Relaxed structures: R-3m SrSn2As2(0001) on P63mc AlN(11-20)

7 cells of SrSn2As2(0001) on 4 of AlN(11-20), with [5-4-10] along [1-100]; the film is strained by +2.6% and −4.0% in the plane and +1.1% along its normal. The learned potential PET-MAD placed the film on the substrate, for up to three pairs of terminations. DFT then relaxed up to 6 Å on each side of the interface, with the rest of the substrate held and the rest of the film rigid, and the same atoms of each slab alone.

The interface (96 Al, 28 As, 96 N, 28 Sn and 14 Sr atoms), relaxed in r2SCAN+rVV10:
262
Lattice="0 10.7442 0 -9.9436 -5.3721 0 0 0 48" pbc="T T F"
N -9.321 -0.894 6.53
N -4.349 -0.894 6.53
N -6.837 0.897 6.529
N -1.865 0.897 6.529
N -9.321 4.478 6.53
N -4.349 4.478 6.53
N -6.837 6.269 6.529
N -1.865 6.269 6.529
Al -7.559 -0.732 6.697
Al -2.587 -0.732 6.697
Al -5.074 0.734 6.7
Al -0.103 0.734 6.7
Al -7.559 4.64 6.697
Al -2.587 4.64 6.697
Al -5.074 6.106 6.7
Al -0.103 6.106 6.7
N -9.352 -3.582 8.049
Al -7.456 -3.568 8.012
N -6.867 -1.79 8.048
Al -4.971 -1.804 8.011
N -9.352 1.79 8.049
Al -7.456 1.804 8.012
N -4.381 1.79 8.049
Al -2.484 1.804 8.012
N -6.867 3.582 8.048
Al -4.971 3.568 8.011
N -1.895 3.582 8.048
Al 0.001 3.568 8.011
N -4.381 7.162 8.049
Al -2.484 7.176 8.012
Al 0.001 8.94 8.011
N -1.895 8.954 8.048
N -9.366 -0.904 9.604
Al -7.466 -0.89 9.623
N -4.394 -0.904 9.604
Al -2.494 -0.89 9.623
N -6.881 0.905 9.605
Al -4.981 0.891 9.624
N -1.909 0.905 9.605
Al -0.009 0.891 9.624
N -9.366 4.468 9.604
Al -7.466 4.482 9.623
N -4.394 4.468 9.604
Al -2.494 4.482 9.623
N -6.881 6.277 9.605
Al -4.981 6.263 9.624
N -1.909 6.277 9.605
Al -0.009 6.263 9.624
N -9.361 -3.582 11.157
Al -7.466 -3.578 11.159
N -6.876 -1.79 11.156
Al -4.98 -1.793 11.159
N -9.361 1.79 11.157
Al -7.466 1.794 11.159
N -4.389 1.79 11.157
Al -2.494 1.794 11.159
N -6.876 3.582 11.156
Al -4.98 3.579 11.159
N -1.904 3.582 11.156
Al -0.009 3.579 11.159
N -4.389 7.162 11.157
Al -2.494 7.166 11.159
N -1.904 8.954 11.156
Al -0.009 8.951 11.159
N -9.364 -0.895 12.706
Al -7.466 -0.895 12.706
N -4.392 -0.895 12.706
Al -2.494 -0.895 12.706
N -6.878 0.895 12.706
Al -4.98 0.895 12.706
N -1.906 0.895 12.706
Al -0.008 0.895 12.706
N -9.364 4.477 12.706
Al -7.466 4.477 12.706
N -4.392 4.477 12.706
Al -2.494 4.477 12.706
N -6.878 6.267 12.706
Al -4.98 6.267 12.706
N -1.906 6.267 12.706
Al -0.008 6.267 12.706
N -9.364 -3.581 14.256
Al -7.466 -3.581 14.256
N -6.878 -1.791 14.256
Al -4.98 -1.791 14.256
N -9.364 1.791 14.256
Al -7.466 1.791 14.256
N -4.392 1.791 14.256
Al -2.494 1.791 14.256
N -6.878 3.581 14.256
Al -4.98 3.581 14.256
N -1.906 3.581 14.256
Al -0.008 3.581 14.256
N -4.392 7.163 14.256
Al -2.494 7.163 14.256
N -1.906 8.954 14.256
Al -0.008 8.954 14.256
N -9.364 -0.895 15.807
Al -7.466 -0.895 15.807
N -4.392 -0.895 15.807
Al -2.494 -0.895 15.807
N -6.878 0.895 15.807
Al -4.98 0.895 15.807
N -1.906 0.895 15.807
Al -0.008 0.895 15.807
N -9.364 4.477 15.807
Al -7.466 4.477 15.807
N -4.392 4.477 15.807
Al -2.494 4.477 15.807
N -6.878 6.267 15.807
Al -4.98 6.267 15.807
N -1.906 6.267 15.807
Al -0.008 6.267 15.807
N -9.364 -3.581 17.358
Al -7.466 -3.581 17.358
N -6.878 -1.791 17.358
Al -4.98 -1.791 17.358
N -9.364 1.791 17.358
Al -7.466 1.791 17.358
N -4.392 1.791 17.358
Al -2.494 1.791 17.358
N -6.878 3.581 17.358
Al -4.98 3.581 17.358
N -1.906 3.581 17.358
Al -0.008 3.581 17.358
N -4.392 7.163 17.358
Al -2.494 7.163 17.358
N -1.906 8.954 17.358
Al -0.008 8.954 17.358
N -9.362 -0.896 18.912
Al -7.464 -0.897 18.91
N -4.39 -0.897 18.907
Al -2.49 -0.895 18.91
N -6.878 0.894 18.908
Al -4.98 0.895 18.905
N -1.9 0.897 18.912
Al -0.004 0.896 18.918
N -9.364 4.479 18.916
Al -7.468 4.477 18.913
N -4.396 4.474 18.917
Al -2.499 4.476 18.91
N -6.881 6.269 18.915
Al -4.983 6.264 18.912
N -1.909 6.265 18.905
Al -0.013 6.27 18.906
Al -4.971 -1.807 20.444
Al -7.475 1.801 20.448
N -4.39 1.788 20.449
Al -0.018 3.577 20.446
Al -2.504 7.164 20.448
N -9.359 -3.583 20.486
Al -7.461 -3.587 20.468
N -6.872 -1.797 20.468
N -9.373 1.791 20.452
Al -2.492 1.792 20.454
N -6.889 3.595 20.468
Al -4.992 3.578 20.466
N -1.913 3.587 20.465
N -4.404 7.143 20.473
N -1.907 8.957 20.459
Al -0.009 8.959 20.469
N -9.339 -0.882 22
Al -7.45 -0.879 22.007
N -4.371 -0.896 21.986
Al -2.469 -0.895 22.04
N -6.87 0.883 21.988
Al -4.978 0.875 22.007
N -1.866 0.893 22.022
Al -2.522 4.48 22.042
N -6.882 6.272 22.05
N -1.926 6.253 21.994
Al -0.033 6.269 22.017
Al -9.925 -4.476 22.062
N -9.364 4.489 22.05
Al -7.469 4.464 22.073
N -4.412 4.465 22.056
Al -4.981 6.258 22.07
Al -7.575 1.84 23.439
Al -2.57 1.899 23.416
Al -0.088 3.559 23.407
Al -7.44 -3.484 23.52
Al -4.968 -1.842 23.45
N -4.348 1.735 23.493
N -9.381 1.755 23.512
Al -5.084 3.403 23.459
N -6.884 3.51 23.532
N -1.877 3.575 23.527
Al -2.556 7.234 23.459
Al -0.075 8.829 23.485
N -1.891 8.937 23.54
N -9.28 -3.492 23.598
N -6.822 -1.729 23.59
N -4.386 7.194 23.565
Sn -7.365 -0.315 25.369
Sn -0.493 1.569 25.55
Sn -3.36 -0.878 25.739
Sn -1.899 5.916 25.768
Sn -6.133 6.664 25.888
Sn -9.041 3.733 26.056
Sn -4.882 2.965 26.163
As -9.885 -1.162 26.548
As -5.85 -1.71 27.147
As -1.568 8.312 27.218
As -7.264 2.21 27.337
As -4.26 5.372 27.308
As -8.618 6.043 27.334
As -3.14 1.352 27.381
Sr -9.61 1.458 29.147
Sr -8.194 -2.336 29.17
Sr -1.103 -0.066 29.215
Sr -5.426 0.67 29.232
Sr -2.505 3.729 29.176
Sr -6.742 4.56 29.246
Sr -3.915 7.684 29.239
As -3.444 -0.779 31.188
As -7.706 -0.012 31.188
As -0.603 2.291 31.188
As -4.865 3.058 31.188
As -9.126 3.825 31.188
As -2.024 6.128 31.188
As -6.285 6.895 31.188
Sn -8.657 -4.613 32.559
Sn -5.816 -1.543 32.559
Sn -2.975 1.527 32.559
Sn -7.236 2.294 32.559
Sn -0.134 4.596 32.559
Sn -4.395 5.364 32.559
Sn -1.554 8.434 32.559
Sn -8.158 -2.292 34.822
Sn -1.056 0.011 34.822
Sn -5.317 0.778 34.822
Sn -9.579 1.546 34.822
Sn -2.476 3.848 34.822
Sn -6.738 4.615 34.822
Sn -3.897 7.685 34.822
As -3.429 -0.753 36.193
As -7.691 0.014 36.193
As -0.588 2.317 36.193
As -4.85 3.084 36.193
As -9.111 3.851 36.193
As -2.009 6.154 36.193
As -6.27 6.921 36.193
Sr -8.617 -4.547 38.181
Sr -5.776 -1.477 38.181
Sr -2.935 1.592 38.181
Sr -7.197 2.36 38.181
Sr -0.094 4.662 38.181
Sr -4.356 5.429 38.181
Sr -1.514 8.499 38.181
As -8.117 -2.198 40.115
As -1.014 0.104 40.115
As -5.276 0.872 40.115
As -9.538 1.639 40.115
As -2.435 3.942 40.115
As -6.697 4.709 40.115
As -3.856 7.779 40.115
Sn -3.37 -0.637 41.511
Sn -7.632 0.13 41.511
Sn -0.529 2.433 41.511
Sn -4.791 3.2 41.511
Sn -9.052 3.968 41.511
Sn -1.95 6.27 41.511
Sn -6.211 7.037 41.511

The strained slab of R-3m SrSn2As2(0001) alone (28 As, 28 Sn and 14 Sr atoms), relaxed in r2SCAN+rVV10:
70
Lattice="0 10.7442 0 -9.9436 -5.3721 0 0 0 28.8" pbc="T T F"
Sn -3.527 -0.886 6.541
Sn -7.789 -0.118 6.541
Sn -0.686 2.184 6.541
Sn -4.948 2.952 6.541
Sn -9.21 3.719 6.541
Sn -2.107 6.021 6.541
Sn -6.368 6.789 6.541
As -8.73 -4.7 7.944
As -5.889 -1.631 7.944
As -3.047 1.439 7.944
As -7.309 2.206 7.944
As -0.206 4.509 7.944
As -4.468 5.276 7.944
As -1.627 8.346 7.944
Sr -8.233 -2.36 9.917
Sr -1.131 -0.057 9.917
Sr -5.392 0.71 9.917
Sr -9.654 1.478 9.917
Sr -2.551 3.78 9.917
Sr -6.813 4.547 9.917
Sr -3.972 7.617 9.917
As -3.474 -0.784 11.901
As -7.736 -0.016 11.901
As -0.633 2.286 11.901
As -4.895 3.053 11.901
As -9.156 3.821 11.901
As -2.054 6.123 11.901
As -6.315 6.89 11.901
Sn -8.687 -4.618 13.271
Sn -5.846 -1.548 13.271
Sn -3.005 1.522 13.271
Sn -7.266 2.289 13.271
Sn -0.164 4.592 13.271
Sn -4.425 5.359 13.271
Sn -1.584 8.429 13.271
Sn -8.188 -2.296 15.535
Sn -1.085 0.006 15.535
Sn -5.347 0.774 15.535
Sn -9.609 1.541 15.535
Sn -2.506 3.843 15.535
Sn -6.768 4.611 15.535
Sn -3.926 7.681 15.535
As -3.459 -0.758 16.905
As -7.721 0.009 16.905
As -0.618 2.312 16.905
As -4.88 3.079 16.905
As -9.141 3.847 16.905
As -2.038 6.149 16.905
As -6.3 6.916 16.905
Sr -8.647 -4.552 18.893
Sr -5.806 -1.482 18.893
Sr -2.965 1.587 18.893
Sr -7.226 2.355 18.893
Sr -0.124 4.657 18.893
Sr -4.385 5.425 18.893
Sr -1.544 8.495 18.893
As -8.147 -2.203 20.828
As -1.044 0.1 20.828
As -5.306 0.867 20.828
As -9.567 1.635 20.828
As -2.465 3.937 20.828
As -6.726 4.704 20.828
As -3.885 7.774 20.828
Sn -3.4 -0.642 22.224
Sn -7.662 0.126 22.224
Sn -0.559 2.428 22.224
Sn -4.821 3.195 22.224
Sn -9.082 3.963 22.224
Sn -1.98 6.265 22.224
Sn -6.241 7.033 22.224
